Relaxed structures from a DFT study of Ge on Al's site next to O on N's site in AlN (P63mc)

They can include metastable forms and reference structures, such as a clean host or a free molecule. Learned potentials proposed many of the starting structures, and made any amorphous part.

A periodic cell (Al79GeN79O, charge +2), relaxed in HSE06:
160
Lattice="-12.419 0 0 6.2095 -5.3776 9.9362 -1.5524 13.4439 0" pbc="T T T"
Al -12.455 1.813 0
Al -9.279 1.813 0
Al -6.201 1.8 0
Al -3.114 1.799 0
Al -10.867 4.486 -0.001
Al -7.76 4.487 0.002
Al -4.658 4.485 0.007
Al -1.556 4.484 0
Al -6.211 7.17 0.007
Al -3.106 7.166 0.002
Al -10.868 9.818 -0.001
Al -1.552 9.818 0
Al -7.758 9.855 0
Al -4.662 9.855 0.001
Al -3.14 12.569 -0.001
O -10.867 -0.896 1.859
N -7.778 -0.891 1.888
N -4.657 -0.893 1.891
N -1.537 -0.891 1.888
N -9.319 1.775 1.889
N -6.212 1.791 1.896
N -3.102 1.791 1.895
N 0.004 1.775 1.888
N -10.867 4.474 1.896
N -7.764 4.478 1.9
N -4.656 4.482 1.904
N -1.55 4.476 1.896
N -9.318 7.172 1.898
N -6.21 7.172 1.907
N -3.101 7.173 1.9
N 0 7.171 1.894
N -10.879 9.871 1.889
N -7.766 9.863 1.899
N -4.654 9.862 1.9
N -1.54 9.871 1.889
Al -7.751 0.904 2.494
Al -4.657 0.9 2.485
Al -1.564 0.904 2.494
Al -10.867 0.976 2.511
Al -9.313 3.594 2.486
Al -6.208 3.587 2.486
Al -3.106 3.586 2.486
Al -0.003 3.593 2.486
Al -10.868 6.27 2.483
Al -7.763 6.274 2.486
Al -4.656 6.274 2.487
Al -1.551 6.27 2.484
Al 0 8.948 2.493
Al -9.309 8.956 2.484
Al -6.21 8.963 2.486
Al -3.111 8.956 2.485
Al -10.798 11.613 2.51
Al -1.621 11.613 2.51
Al -7.753 11.652 2.484
Al -4.666 11.651 2.484
N -9.33 -1.782 4.364
N -6.215 -1.787 4.377
N -3.099 -1.787 4.377
N 0.014 -1.782 4.364
N -7.764 0.896 4.381
N -4.657 0.897 4.379
N -1.551 0.896 4.38
N 1.552 0.88 4.365
N -9.318 3.577 4.379
N -6.211 3.584 4.384
N -3.103 3.583 4.382
N 0.002 3.577 4.378
N -7.766 6.274 4.391
N -4.655 6.276 4.393
N -1.55 6.272 4.381
N 1.55 6.271 4.38
N -9.321 8.969 4.38
N -6.21 8.968 4.391
N -3.098 8.97 4.381
N 0 8.964 4.38
Al -7.759 -0.889 4.974
Al -4.657 -0.892 4.966
Al -1.556 -0.888 4.975
Al 1.552 -0.894 4.997
Al -9.31 1.792 4.976
Al -6.207 1.792 4.969
Al -3.107 1.793 4.97
Al -0.007 1.793 4.977
Al -7.764 4.474 4.961
Al -4.655 4.476 4.96
Al -1.551 4.478 4.967
Al 1.55 4.479 4.967
Al -9.323 7.172 4.96
Al -6.21 7.171 4.953
Al -3.097 7.171 4.96
Al 0 7.166 4.968
Al -7.767 9.865 4.96
Al -4.653 9.865 4.961
Al -1.547 9.856 4.973
Al 1.547 9.856 4.973
N -6.212 -3.582 6.866
N -3.103 -3.582 6.867
N 0.002 -3.578 6.864
N 3.103 -3.578 6.863
N -7.767 -0.898 6.864
N -4.657 -0.897 6.863
N -1.548 -0.897 6.865
N 1.552 -0.895 6.873
N -6.211 1.789 6.865
N -3.103 1.79 6.867
N 0.004 1.789 6.866
N 3.1 1.788 6.866
N -7.765 4.478 6.869
N -4.656 4.479 6.869
N -1.55 4.479 6.865
N 1.552 4.48 6.865
N -9.318 7.173 6.868
N -6.21 7.171 6.88
N -3.101 7.173 6.868
N 0 7.173 6.866
Al -6.211 -1.784 7.446
Al -3.103 -1.784 7.447
Al -4.656 0.896 7.449
Al -6.21 3.576 7.441
Al -3.098 3.579 7.445
Al 3.097 3.58 7.447
Al -7.775 6.267 7.39
Al -4.645 6.267 7.39
Al -1.546 6.269 7.443
Al 1.546 6.27 7.444
Al -6.21 8.978 7.39
Al -3.098 8.968 7.442
Al 0 8.965 7.45
Al 3.097 8.968 7.442
Al 0 -1.79 7.463
Al 3.104 -1.79 7.462
Al -7.764 0.896 7.452
Al -1.551 0.897 7.455
Al 1.55 0.898 7.465
Al 0 3.582 7.452
N -1.552 -4.48 9.345
N 1.552 -4.482 9.347
N 4.656 -4.48 9.344
N -6.206 -1.797 9.346
N -3.109 -1.797 9.348
N -4.656 0.896 9.348
N 4.656 0.897 9.349
N -6.21 3.586 9.345
N -3.107 3.592 9.349
N 3.107 3.591 9.349
N -1.559 6.272 9.347
N 1.558 6.271 9.347
N -4.658 -4.501 9.358
N -0.001 -1.79 9.355
N 3.104 -1.791 9.354
N -1.553 0.898 9.352
N 1.551 0.899 9.357
N 0 3.585 9.352
N -7.745 6.285 9.358
N -4.675 6.285 9.358
Ge -6.21 7.171 9.808
Al -6.21 1.781 9.933
Al -3.104 1.789 9.935
Al -3.07 7.192 9.935
Al 0 7.171 9.929

A periodic cell (Al79GeN79O), relaxed in HSE06:
160
Lattice="-12.419 0 0 6.2095 -5.3776 9.9362 -1.5524 13.4439 0" pbc="T T T"
Al -12.46 1.82 0.021
Al -9.329 1.775 0.008
Al -3.118 1.805 0.002
Al -10.875 4.473 0.002
Al -7.761 4.459 0
Al -9.292 7.12 0.011
Al -4.645 9.866 0
Al -1.534 9.878 0.004
Al -6.173 12.554 0.01
Al -3.123 12.572 0.022
Ge -12.347 12.526 0.084
N -7.787 -0.914 1.859
N -4.665 -0.892 1.907
N -1.583 -0.886 1.915
N -9.334 1.787 1.905
N -6.227 1.779 1.887
N -3.117 1.796 1.898
N -0.028 1.818 1.915
N -10.872 4.483 1.901
N -7.768 4.476 1.897
N -4.664 4.478 1.898
N -1.558 4.495 1.891
N -9.31 7.162 1.908
N -6.207 7.167 1.898
N -3.104 7.176 1.896
N 0.009 7.186 1.886
N -10.861 9.885 1.856
N -7.758 9.855 1.892
N -4.66 9.864 1.899
N -1.551 9.877 1.899
N -10.962 -0.839 2.046
Al -10.903 0.948 2.537
Al -7.78 0.883 2.472
Al -4.668 0.898 2.485
Al -1.569 0.905 2.501
Al -9.319 3.586 2.486
Al -6.22 3.574 2.472
Al -3.104 3.588 2.475
Al -0.013 3.605 2.495
Al -10.865 6.277 2.485
Al -7.756 6.269 2.489
Al -4.656 6.273 2.479
Al -1.544 6.285 2.47
Al -9.312 8.966 2.469
Al -6.209 8.959 2.483
Al -3.105 8.971 2.475
Al 0.005 8.98 2.47
Al -7.774 11.647 2.471
Al -10.904 11.671 2.474
Al -4.676 11.653 2.497
Al -1.611 11.657 2.535
N -9.326 -1.789 4.375
N -6.221 -1.793 4.373
N -3.117 -1.794 4.392
N -0.025 -1.798 4.42
N -7.772 0.889 4.373
N -4.663 0.896 4.382
N -1.557 0.895 4.395
N 1.544 0.923 4.422
N -9.313 3.589 4.385
N -6.22 3.573 4.365
N -3.093 3.579 4.366
N -0.001 3.594 4.391
N -7.75 6.276 4.389
N -4.647 6.268 4.382
N -1.536 6.275 4.362
N 1.56 6.276 4.381
N -9.319 8.967 4.37
N -6.21 8.956 4.386
N -3.105 8.973 4.368
N 0.003 8.97 4.37
Al -4.656 4.455 4.928
Al -3.081 7.179 4.929
Al -7.772 -0.9 4.967
Al -4.669 -0.898 4.968
Al -1.57 -0.895 4.989
Al 1.538 -0.888 4.963
Al -9.313 1.8 4.98
Al -6.218 1.785 4.962
Al -3.109 1.791 4.971
Al -0.013 1.805 4.989
Al -7.76 4.483 4.968
Al -1.554 4.489 4.969
Al 1.554 4.486 4.973
Al -9.308 7.174 4.965
Al -6.197 7.165 4.976
Al 0.01 7.175 4.962
Al -7.765 9.857 4.963
Al -4.66 9.856 4.97
Al -1.553 9.854 4.975
Al 1.552 9.864 4.966
N -4.651 4.427 6.803
N -3.056 7.189 6.806
N -6.207 -3.594 6.862
N -3.109 -3.593 6.869
N 0.005 -3.59 6.87
N 3.107 -3.583 6.863
N -7.766 -0.898 6.864
N -4.663 -0.904 6.866
N -1.56 -0.904 6.88
N 1.549 -0.895 6.866
N -6.212 1.784 6.861
N -3.101 1.778 6.863
N -0.004 1.794 6.881
N 3.11 1.798 6.875
N -7.755 4.488 6.869
N -1.549 4.482 6.868
N 1.561 4.484 6.871
N -6.159 7.145 6.897
N -9.294 7.175 6.863
N 0.019 7.172 6.857
Al -4.563 6.217 7.329
Al -0.001 -1.797 7.45
Al -4.655 0.89 7.45
Al -6.202 3.58 7.428
Al -3.103 8.956 7.432
Al -6.214 -1.798 7.452
Al -3.112 -1.801 7.458
Al 3.1 -1.791 7.451
Al -7.761 0.895 7.453
Al -1.553 0.889 7.461
Al 1.554 0.898 7.451
Al -3.093 3.57 7.46
Al 0.007 3.587 7.457
Al 3.113 3.591 7.458
Al -7.744 6.28 7.464
Al -1.532 6.274 7.459
Al 1.568 6.279 7.453
Al -6.21 8.953 7.464
Al 0.006 8.958 7.452
Al 3.105 8.965 7.456
O -4.011 5.888 8.992
N -1.575 -4.52 9.334
N 1.553 -4.48 9.349
N -6.225 -1.779 9.348
N 3.101 -1.783 9.349
N -4.654 0.885 9.349
N 4.664 0.913 9.349
N -6.18 3.615 9.33
N 4.639 -4.467 9.355
N -4.716 -4.433 9.367
N -3.111 -1.809 9.356
N -0.002 -1.812 9.35
N -1.534 0.864 9.356
N 1.56 0.893 9.351
N -3.047 3.492 9.357
N 0.026 3.575 9.351
N 3.124 3.595 9.356
N -7.802 6.303 9.369
N -1.46 6.272 9.356
N 1.572 6.278 9.35
Al -0.011 -3.607 9.925
Al 1.546 -0.899 9.934
Al 4.651 -0.88 9.932
Al -6.195 1.805 9.925
Al 0.007 1.785 9.935
Al 3.109 1.8 9.933
Al -4.583 4.435 9.896
Al -1.528 4.468 9.924
Al -3.051 7.125 9.897

A periodic cell (Al79GeN79O, charge -2), relaxed in HSE06:
160
Lattice="-12.419 0 0 6.2095 -5.3776 9.9362 -1.5524 13.4439 0" pbc="T T T"
Al -10.883 4.453 0.009
Al -9.311 7.148 0.009
Al -12.411 7.18 0.001
Al -4.634 9.891 0.004
Al -6.179 12.554 0.016
Al -12.401 1.687 0.07
Al -2.993 12.588 0.064
Ge -12.717 12.738 0.257
N -7.779 -0.912 1.888
N -4.674 -0.89 1.91
N -9.353 1.775 1.901
N -6.235 1.778 1.89
N -3.117 1.797 1.904
N -10.876 4.49 1.91
N -7.767 4.472 1.892
N -4.664 4.477 1.884
N -1.567 4.503 1.901
N -9.314 7.164 1.901
N -6.207 7.168 1.887
N -3.108 7.178 1.889
N 0.002 7.195 1.898
N -10.86 9.875 1.882
N -7.761 9.86 1.897
N -4.661 9.867 1.906
N -1.549 9.897 1.896
N -1.602 -0.894 1.974
N -0.032 1.845 1.982
Al -7.798 0.88 2.486
Al -4.669 0.898 2.485
Al -1.561 0.901 2.522
Al -9.33 3.575 2.477
Al -6.217 3.572 2.461
Al -3.105 3.587 2.476
Al -0.019 3.617 2.514
Al -10.871 6.281 2.484
Al -7.759 6.267 2.468
Al -4.655 6.271 2.465
Al -1.552 6.291 2.474
Al -9.317 8.964 2.471
Al -6.208 8.962 2.472
Al -3.097 8.979 2.466
Al -0.001 8.998 2.488
Al -7.773 11.656 2.483
Al -4.686 11.659 2.507
Al -10.92 0.923 2.604
Al -10.875 11.655 2.552
Al -1.601 11.678 2.606
N 1.542 -0.893 2.761
N -6.198 -1.787 4.375
N -3.14 -1.786 4.399
N -7.772 0.891 4.391
N -4.664 0.898 4.39
N -1.565 0.906 4.426
N -9.312 3.602 4.373
N -6.208 3.57 4.353
N -3.101 3.586 4.376
N -0.016 3.629 4.416
N -7.75 6.269 4.363
N -4.651 6.262 4.363
N -1.546 6.284 4.372
N 1.552 6.276 4.376
N -9.309 8.943 4.357
N -3.107 8.949 4.356
N -6.208 8.959 4.368
N 0.002 8.966 4.388
N -9.203 -1.859 4.483
N -0.119 -1.852 4.514
N 1.541 1.029 4.515
Al 1.554 -0.899 4.749
Al -7.755 4.474 4.936
Al -4.661 4.463 4.936
Al -9.309 7.167 4.946
Al -6.2 7.167 4.945
Al -3.098 7.175 4.937
Al -7.772 9.862 4.944
Al -4.647 9.864 4.941
Al -7.737 -0.906 5.014
Al -4.671 -0.899 4.987
Al -1.596 -0.895 5.019
Al -9.306 1.822 5.012
Al -6.218 1.785 4.967
Al -3.115 1.797 4.983
Al -0.024 1.835 5.018
Al -1.564 4.503 4.984
Al 1.557 4.491 4.982
Al 0.007 7.173 4.976
Al -1.568 9.833 5.007
Al 1.574 9.834 5.003
N -6.222 -3.589 6.82
N -3.074 -3.578 6.816
N 1.554 -0.897 6.813
N -7.75 4.455 6.812
N -4.66 4.451 6.817
N -9.306 7.178 6.822
N -6.176 7.154 6.839
N -3.08 7.182 6.819
N 0.007 -3.613 6.897
N 3.105 -3.609 6.889
N -7.738 -0.893 6.906
N -4.666 -0.908 6.888
N -1.576 -0.884 6.909
N -6.205 1.784 6.866
N -3.116 1.794 6.881
N -0.022 1.816 6.912
N 3.128 1.805 6.902
N -1.562 4.492 6.884
N 1.566 4.492 6.883
N 0.015 7.161 6.874
Al 0.014 -1.788 7.404
Al 3.092 -1.79 7.413
Al 1.553 0.881 7.405
Al -6.209 3.582 7.431
Al -4.612 6.247 7.356
Al -7.758 6.256 7.391
Al -6.196 8.978 7.384
Al -3.109 8.958 7.443
Al -6.208 -1.827 7.499
Al -3.112 -1.808 7.473
Al -7.753 0.893 7.474
Al -4.661 0.884 7.465
Al -1.562 0.902 7.475
Al -3.111 3.586 7.472
Al 0.005 3.606 7.471
Al 3.122 3.597 7.471
Al -1.546 6.285 7.473
Al 1.587 6.291 7.487
Al 0.008 8.951 7.475
Al 3.115 8.956 7.46
O -4.18 5.994 9.064
N -4.638 -4.279 9.185
N -7.9 6.161 9.196
N -1.568 -4.507 9.339
N 4.631 -4.464 9.338
N -0.002 -1.804 9.333
N 3.098 -1.786 9.337
N 1.552 0.889 9.332
N -6.188 3.597 9.331
N 1.548 -4.479 9.367
N -6.226 -1.817 9.389
N -3.094 -1.783 9.369
N -4.66 0.883 9.362
N -1.545 0.894 9.368
N 4.667 0.901 9.367
N -3.087 3.542 9.369
N 0.016 3.601 9.364
N 3.109 3.571 9.366
N -1.509 6.288 9.368
N 1.581 6.305 9.38
Al -3.119 -3.597 9.928
Al -0.013 -3.598 9.921
Al 3.106 -3.579 9.929
Al -1.545 -0.902 9.925
Al 1.548 -0.903 9.911
Al 4.657 -0.907 9.934
Al 0.012 1.799 9.919
Al 3.101 1.786 9.923
Al -4.642 4.488 9.928
Al -1.546 4.488 9.934
Al 4.669 4.496 9.925
Al -3.11 7.153 9.933

A periodic cell (Al79GeN79O, charge +2), relaxed in DD-r2SCAN (23.6% exact exchange):
160
Lattice="-12.3744 0 0 6.1872 -5.3583 9.9012 -1.5468 13.3956 0" pbc="T T T"
Al -12.411 1.806 0
Al -9.246 1.806 0.001
Al -6.179 1.793 0
Al -3.103 1.793 0
Al -10.828 4.469 -0.001
Al -7.733 4.47 0.002
Al -4.641 4.469 0.007
Al -1.55 4.468 0
Al -6.189 7.144 0.007
Al -3.095 7.14 0.002
Al -10.83 9.784 0
Al -7.731 9.82 0
Al -4.645 9.819 0.001
Al -1.546 9.783 0
Al -9.247 12.524 -0.001
Al -3.128 12.524 -0.001
O -10.828 -0.893 1.849
N -7.751 -0.888 1.881
N -4.641 -0.89 1.884
N -1.531 -0.888 1.881
N -9.286 1.768 1.882
N -6.19 1.785 1.889
N -3.092 1.784 1.888
N 0.004 1.768 1.881
N -10.829 4.458 1.889
N -7.737 4.462 1.893
N -4.64 4.466 1.897
N -1.545 4.46 1.889
N -9.285 7.146 1.891
N -6.189 7.146 1.9
N -3.09 7.147 1.893
N 0 7.145 1.888
N -10.841 9.837 1.882
N -7.738 9.827 1.892
N -4.637 9.827 1.893
N -1.534 9.837 1.883
Al -7.724 0.9 2.485
Al -4.641 0.897 2.476
Al -1.558 0.9 2.486
Al -10.829 0.971 2.502
Al -9.28 3.58 2.477
Al -6.186 3.574 2.477
Al -3.095 3.573 2.477
Al -0.003 3.58 2.477
Al -10.829 6.248 2.475
Al -1.546 6.247 2.476
Al -7.736 6.251 2.477
Al -4.64 6.251 2.478
Al -9.276 8.924 2.475
Al -6.188 8.931 2.477
Al -3.1 8.924 2.477
Al -0.001 8.916 2.484
Al -10.761 11.572 2.5
Al -7.726 11.61 2.475
Al -4.65 11.61 2.475
Al -1.615 11.572 2.501
N -9.297 -1.776 4.347
N 0.014 -1.776 4.348
N 1.546 0.876 4.348
N -6.194 -1.781 4.361
N -3.089 -1.781 4.362
N -7.737 0.893 4.365
N -4.641 0.893 4.364
N -1.546 0.892 4.365
N -9.285 3.564 4.364
N -6.189 3.571 4.369
N -3.093 3.57 4.367
N 0.001 3.564 4.362
N -1.545 6.249 4.366
N 1.545 6.249 4.365
N -7.738 6.251 4.376
N -4.639 6.254 4.377
N -9.288 8.937 4.364
N -6.188 8.935 4.375
N -3.088 8.937 4.365
N -0.001 8.932 4.365
Al -4.641 -0.889 4.949
Al -7.737 4.458 4.944
Al -4.639 4.46 4.943
Al -1.546 4.462 4.949
Al 1.544 4.463 4.95
Al -9.289 7.146 4.943
Al -6.188 7.145 4.935
Al -3.086 7.145 4.943
Al -7.74 9.829 4.943
Al -4.636 9.829 4.944
Al -7.732 -0.886 4.957
Al -1.55 -0.885 4.958
Al 1.546 -0.891 4.979
Al -9.277 1.785 4.958
Al -6.185 1.785 4.951
Al -3.096 1.787 4.953
Al -0.007 1.786 4.959
Al -0.001 7.14 4.95
Al -1.542 9.821 4.956
Al 1.541 9.821 4.955
N -6.19 -3.57 6.843
N -3.092 -3.57 6.843
N 0.001 -3.566 6.839
N 3.091 -3.566 6.839
N -7.739 -0.895 6.84
N -4.641 -0.894 6.839
N -1.543 -0.894 6.841
N 1.546 -0.892 6.848
N -6.189 1.783 6.841
N -3.092 1.784 6.843
N 0.003 1.782 6.841
N 3.089 1.782 6.841
N -7.737 4.462 6.845
N -4.64 4.463 6.845
N -1.545 4.463 6.841
N 1.546 4.464 6.841
N -9.284 7.147 6.844
N -3.091 7.147 6.844
N 0 7.147 6.842
N -6.188 7.145 6.855
Al -6.189 -1.778 7.42
Al -3.093 -1.778 7.421
Al -0.001 -1.783 7.437
Al 3.092 -1.784 7.436
Al -7.736 0.892 7.426
Al -4.64 0.893 7.423
Al -1.546 0.894 7.428
Al 1.545 0.894 7.439
Al -6.188 3.563 7.416
Al -3.087 3.567 7.42
Al 0 3.569 7.426
Al 3.086 3.567 7.422
Al -7.747 6.244 7.365
Al -4.629 6.245 7.365
Al -1.541 6.247 7.418
Al 1.54 6.247 7.418
Al -6.188 8.945 7.365
Al -3.087 8.936 7.416
Al -0.001 8.932 7.424
Al 3.086 8.936 7.416
N -4.641 -4.488 9.326
N -1.547 -4.464 9.312
N 1.546 -4.466 9.314
N 4.639 -4.465 9.311
N -6.184 -1.791 9.314
N -3.098 -1.791 9.315
N -0.001 -1.784 9.322
N 3.093 -1.785 9.321
N -4.64 0.893 9.316
N -1.548 0.894 9.319
N 1.546 0.896 9.324
N 4.639 0.893 9.316
N -6.188 3.573 9.313
N -3.097 3.58 9.316
N -0.001 3.572 9.319
N 3.096 3.579 9.317
N -1.554 6.249 9.314
N 1.553 6.249 9.314
N -7.714 6.264 9.327
N -4.662 6.264 9.327
Ge -6.188 7.145 9.777
Al -6.188 1.775 9.898
Al -3.093 1.783 9.9
Al -0.001 7.145 9.894

A periodic cell (Al79GeN79O), relaxed in DD-r2SCAN (23.6% exact exchange):
160
Lattice="-12.3744 0 0 6.1872 -5.3583 9.9012 -1.5468 13.3956 0" pbc="T T T"
Al -12.416 1.814 0.022
Al -9.295 1.767 0.008
Al -3.106 1.798 0.002
Al -7.733 4.443 0
Al -10.834 4.456 0.002
Al -9.258 7.094 0.011
Al -4.626 9.83 0.001
Al -1.526 9.843 0.005
Al -6.15 12.508 0.01
Al -3.111 12.527 0.023
Ge -12.307 12.486 0.088
N -10.821 9.849 1.848
N -7.758 -0.911 1.852
N -4.647 -0.889 1.901
N -1.577 -0.882 1.909
N -9.299 1.78 1.898
N -6.204 1.772 1.881
N -3.106 1.79 1.892
N -0.028 1.812 1.909
N -10.832 4.466 1.894
N -7.739 4.459 1.891
N -4.646 4.462 1.891
N -1.551 4.478 1.884
N -9.275 7.136 1.901
N -6.184 7.14 1.892
N -3.091 7.15 1.89
N 0.01 7.16 1.879
N -7.728 9.819 1.885
N -4.642 9.828 1.893
N -1.544 9.842 1.893
N -10.925 -0.835 2.037
Al -10.864 0.945 2.529
Al -7.751 0.879 2.463
Al -4.65 0.894 2.476
Al -1.562 0.901 2.493
Al -9.284 3.573 2.478
Al -6.196 3.56 2.464
Al -3.092 3.575 2.467
Al -0.012 3.592 2.486
Al -7.727 6.246 2.48
Al -10.825 6.254 2.476
Al -4.638 6.25 2.471
Al -1.538 6.262 2.462
Al -9.277 8.934 2.461
Al -6.185 8.926 2.475
Al -3.092 8.939 2.466
Al 0.007 8.948 2.461
Al -10.865 11.629 2.464
Al -7.745 11.604 2.463
Al -4.659 11.61 2.489
Al -1.605 11.615 2.526
N -1.529 6.253 4.347
N -9.292 -1.782 4.358
N -6.198 -1.787 4.358
N -3.105 -1.788 4.377
N -0.024 -1.791 4.404
N -7.743 0.885 4.357
N -4.645 0.892 4.366
N -1.55 0.892 4.38
N 1.539 0.919 4.406
N -9.278 3.576 4.37
N -6.197 3.56 4.35
N -3.081 3.566 4.351
N 0 3.581 4.376
N -4.629 6.245 4.366
N -7.721 6.253 4.374
N 1.556 6.253 4.365
N -9.284 8.934 4.354
N -6.187 8.923 4.371
N -3.093 8.941 4.353
N 0.005 8.938 4.354
Al -7.744 -0.897 4.949
Al 1.534 -0.885 4.947
Al -6.194 1.778 4.945
Al -4.637 4.439 4.911
Al -9.273 7.148 4.948
Al 0.011 7.149 4.945
Al -3.069 7.153 4.913
Al -7.736 9.821 4.946
Al 1.547 9.829 4.948
Al -4.652 -0.895 4.951
Al -1.563 -0.893 4.972
Al -9.278 1.793 4.962
Al -3.097 1.785 4.953
Al -0.012 1.798 4.972
Al -7.73 4.466 4.951
Al -1.547 4.472 4.952
Al 1.55 4.469 4.956
Al -6.173 7.138 4.959
Al -4.642 9.82 4.953
Al -1.546 9.819 4.957
N -6.183 -3.581 6.838
N -3.097 -3.581 6.846
N 0.006 -3.578 6.846
N 3.097 -3.57 6.839
N -7.737 -0.895 6.84
N -4.645 -0.901 6.842
N 1.545 -0.892 6.842
N -6.188 1.777 6.837
N -3.089 1.771 6.839
N -4.632 4.41 6.78
N -7.725 4.472 6.845
N -1.541 4.465 6.844
N 1.557 4.468 6.846
N -9.259 7.149 6.84
N 0.021 7.146 6.832
N -3.044 7.162 6.782
N -1.553 -0.901 6.856
N -0.003 1.787 6.856
N 3.1 1.791 6.851
N -6.134 7.119 6.874
Al -4.544 6.193 7.306
Al -6.191 -1.791 7.426
Al -3.1 -1.795 7.432
Al 0 -1.791 7.424
Al 3.09 -1.785 7.425
Al -7.732 0.892 7.427
Al -4.637 0.886 7.423
Al -1.546 0.885 7.435
Al 1.55 0.894 7.426
Al -6.178 3.568 7.402
Al -3.079 3.555 7.433
Al 0.009 3.574 7.431
Al 3.104 3.578 7.432
Al -7.714 6.258 7.439
Al -1.523 6.251 7.432
Al 1.564 6.256 7.427
Al -6.186 8.92 7.439
Al -3.091 8.923 7.407
Al 0.007 8.926 7.425
Al 3.095 8.933 7.43
O -3.992 5.864 8.959
N -1.569 -4.506 9.301
N 1.549 -4.464 9.316
N 4.623 -4.451 9.323
N -4.7 -4.419 9.336
N -6.202 -1.773 9.316
N -3.099 -1.803 9.323
N -0.001 -1.806 9.318
N 3.091 -1.777 9.316
N -4.636 0.882 9.316
N -1.527 0.86 9.323
N 1.556 0.89 9.318
N 4.649 0.909 9.316
N -3.034 3.479 9.324
N -6.156 3.603 9.297
N 0.028 3.561 9.318
N 3.115 3.583 9.323
N -1.452 6.249 9.323
N -7.772 6.283 9.338
N 1.568 6.256 9.318
Al -0.011 -3.595 9.891
Al 1.541 -0.896 9.899
Al 4.635 -0.877 9.897
Al -6.171 1.799 9.89
Al 0.008 1.778 9.9
Al 3.099 1.794 9.898
Al -4.563 4.419 9.859
Al -1.52 4.451 9.889
Al -3.04 7.097 9.86

A periodic cell (Al79GeN79O, charge -2), relaxed in DD-r2SCAN (23.6% exact exchange):
160
Lattice="-12.3744 0 0 6.1872 -5.3583 9.9012 -1.5468 13.3956 0" pbc="T T T"
Al -10.845 4.437 0.008
Al -9.277 7.121 0.008
Al -12.366 7.154 0.001
Al -4.617 9.855 0.004
Al -6.155 12.508 0.016
Al -12.358 1.677 0.07
Al -2.979 12.546 0.065
Ge -12.679 12.7 0.243
N -7.752 -0.91 1.879
N -4.657 -0.887 1.903
N -9.321 1.768 1.893
N -6.213 1.772 1.883
N -3.106 1.791 1.897
N -10.837 4.474 1.902
N -7.74 4.456 1.884
N -4.648 4.461 1.877
N -1.561 4.487 1.895
N -9.281 7.138 1.894
N -6.185 7.142 1.879
N -3.096 7.152 1.882
N 0.002 7.169 1.891
N -10.821 9.841 1.873
N -7.733 9.824 1.89
N -4.644 9.831 1.898
N -1.544 9.862 1.888
N -1.595 -0.89 1.968
N -0.033 1.837 1.976
Al -7.771 0.876 2.476
Al -4.653 0.894 2.476
Al -1.556 0.898 2.515
Al -9.297 3.561 2.467
Al -6.195 3.558 2.452
Al -3.095 3.574 2.467
Al -0.019 3.603 2.504
Al -7.732 6.244 2.459
Al -4.638 6.249 2.455
Al -10.832 6.258 2.474
Al -1.547 6.268 2.465
Al -9.284 8.933 2.461
Al -6.186 8.93 2.463
Al -3.086 8.947 2.457
Al -0.001 8.966 2.478
Al -10.838 11.614 2.546
Al -7.746 11.614 2.473
Al -4.668 11.617 2.497
Al -10.881 0.916 2.594
Al -1.593 11.636 2.598
N 1.537 -0.891 2.755
N -6.186 3.557 4.338
N -7.722 6.246 4.347
N -4.634 6.239 4.346
N -9.276 8.911 4.34
N -3.096 8.916 4.341
N -6.177 -1.78 4.359
N -3.129 -1.78 4.382
N -7.744 0.887 4.375
N -4.648 0.894 4.374
N -1.56 0.902 4.41
N -9.278 3.588 4.357
N -3.09 3.573 4.36
N -0.016 3.615 4.4
N -1.541 6.261 4.356
N 1.546 6.254 4.359
N -6.186 8.927 4.352
N 0.002 8.934 4.372
N -9.169 -1.854 4.468
N -0.12 -1.847 4.499
N 1.535 1.026 4.499
Al 1.547 -0.896 4.729
Al -6.196 1.779 4.949
Al -4.645 4.448 4.919
Al -7.728 4.457 4.919
Al -9.276 7.141 4.928
Al -6.177 7.141 4.926
Al -3.087 7.148 4.92
Al -7.745 9.826 4.925
Al -4.63 9.829 4.923
Al -7.709 -0.903 4.996
Al -4.654 -0.896 4.969
Al -1.59 -0.892 5.001
Al -9.273 1.814 4.993
Al -3.105 1.791 4.965
Al -0.024 1.828 5
Al -1.558 4.486 4.965
Al 1.551 4.475 4.964
Al 0.007 7.148 4.957
Al -1.562 9.798 4.989
Al 1.568 9.799 4.985
N -6.201 -3.576 6.794
N -3.063 -3.565 6.791
N 1.548 -0.894 6.79
N -6.183 1.778 6.842
N -7.722 4.439 6.788
N -4.642 4.435 6.794
N -6.153 7.128 6.814
N 0.015 7.135 6.848
N -9.273 7.152 6.796
N -3.069 7.154 6.796
N 0.006 -3.601 6.872
N 3.093 -3.596 6.864
N -7.711 -0.89 6.881
N -4.649 -0.905 6.862
N -1.571 -0.881 6.884
N -3.105 1.786 6.856
N -0.022 1.81 6.887
N 3.117 1.798 6.877
N -1.556 4.476 6.859
N 1.561 4.476 6.858
Al -4.595 6.224 7.335
Al -3.101 -1.802 7.446
Al 0.013 -1.782 7.378
Al 3.08 -1.783 7.387
Al -7.725 0.889 7.447
Al -4.645 0.881 7.438
Al -1.556 0.898 7.448
Al 1.547 0.878 7.379
Al -6.187 3.569 7.404
Al -3.098 3.572 7.444
Al 0.006 3.592 7.445
Al 3.11 3.583 7.444
Al -7.73 6.234 7.363
Al -1.539 6.262 7.446
Al -6.175 8.946 7.356
Al -3.099 8.925 7.416
Al 0.008 8.919 7.448
Al 3.103 8.924 7.433
Al -6.187 -1.821 7.472
Al 1.582 6.269 7.46
O -4.162 5.969 9.034
N -4.623 -4.264 9.149
N -7.87 6.141 9.161
N -1.564 -4.493 9.306
N 1.542 -4.463 9.333
N 4.612 -4.446 9.304
N -3.084 -1.778 9.334
N -0.002 -1.798 9.3
N 3.086 -1.78 9.304
N -4.644 0.879 9.328
N -1.539 0.89 9.334
N 1.546 0.886 9.299
N 4.651 0.898 9.333
N -3.073 3.528 9.334
N -6.165 3.585 9.297
N 0.017 3.587 9.331
N 3.099 3.559 9.331
N -1.502 6.265 9.334
N 1.577 6.282 9.347
N -6.204 -1.811 9.356
Al -3.11 -3.585 9.892
Al -0.014 -3.586 9.886
Al 3.093 -3.566 9.894
Al -1.54 -0.9 9.889
Al 1.542 -0.899 9.875
Al 4.641 -0.905 9.898
Al 0.012 1.791 9.884
Al 3.09 1.78 9.888
Al -4.622 4.47 9.891
Al -1.539 4.471 9.898
Al 4.653 4.481 9.889
Al -3.097 7.125 9.896
